Relaxed crystal structures

Mo5Ge3C (P63/mcm), relaxed in r2SCAN:
{"group": "P6_3/mcm", "cell": {"a": 7.414, "c": 5.303}, "sites": [["Mo", "4d", "1/3", "2/3", 0], ["Mo", "6g", 0.2266, 0, 0.25], ["Ge", "6g", 0.5966, 0, 0.25], ["C", "2b", 0, 0, 0]]}

Nb5Ge3C (P63/mcm), relaxed in r2SCAN:
{"group": "P6_3/mcm", "cell": {"a": 7.616, "c": 5.488}, "sites": [["Nb", "4d", "1/3", "2/3", 0], ["Nb", "6g", 0.2294, 0, 0.25], ["Ge", "6g", 0.5943, 0, 0.25], ["C", "2b", 0, 0, 0]]}

V5Ge3C (P63/mcm), relaxed in r2SCAN:
{"group": "P6_3/mcm", "cell": {"a": 7.216, "c": 5.069}, "sites": [["V", "4d", "1/3", "2/3", 0], ["V", "6g", 0.2252, 0, 0.25], ["Ge", "6g", 0.5942, 0, 0.25], ["C", "2b", 0, 0, 0]]}

Ta3W2Ge3C (P63/mcm), relaxed in r2SCAN:
{"group": "P6_3/mcm", "cell": {"a": 7.505, "c": 5.385}, "sites": [["W", "4d", "1/3", "2/3", 0], ["Ta", "6g", 0.2318, 0, 0.25], ["Ge", "6g", 0.5939, 0, 0.25], ["C", "2b", 0, 0, 0]]}

Ta3Re2Ge3C (P63/mcm), relaxed in r2SCAN:
{"group": "P6_3/mcm", "cell": {"a": 7.501, "c": 5.28}, "sites": [["Re", "4d", "1/3", "2/3", 0], ["Ta", "6g", 0.2339, 0, 0.25], ["Ge", "6g", 0.5928, 0, 0.25], ["C", "2b", 0, 0, 0]]}

Ta3Ir3Ge2C (P63/mcm), relaxed in r2SCAN:
{"group": "P6_3/mcm", "cell": {"a": 7.728, "c": 5.061}, "sites": [["Ge", "4d", "1/3", "2/3", 0], ["Ta", "6g", 0.2316, 0, 0.25], ["Ir", "6g", 0.5915, 0, 0.25], ["C", "2b", 0, 0, 0]]}

Ta4Ge2B3 (P63/mcm), relaxed in r2SCAN:
{"group": "P6_3/mcm", "cell": {"a": 7.457, "c": 5.015}, "sites": [["Ge", "4d", "1/3", "2/3", 0], ["B", "6g", 0.2725, 0, 0.25], ["Ta", "6g", 0.6334, 0, 0.25], ["Ta", "2b", 0, 0, 0]]}

Ta3Co2Ge3C (P63/mcm), relaxed in r2SCAN:
{"group": "P6_3/mcm", "cell": {"a": 7.361, "c": 5.156}, "sites": [["Co", "4d", "1/3", "2/3", 0], ["Ta", "6g", 0.2375, 0, 0.25], ["Ge", "6g", 0.5844, 0, 0.25], ["C", "2b", 0, 0, 0]]}

Ta5Ge3C (P63/mcm), relaxed in PBEsol:
{"group": "P6_3/mcm", "cell": {"a": 7.526, "c": 5.461}, "sites": [["Ta", "4d", "1/3", "2/3", 0], ["Ta", "6g", 0.2303, 0, 0.25], ["Ge", "6g", 0.5944, 0, 0.25], ["C", "2b", 0, 0, 0]]}
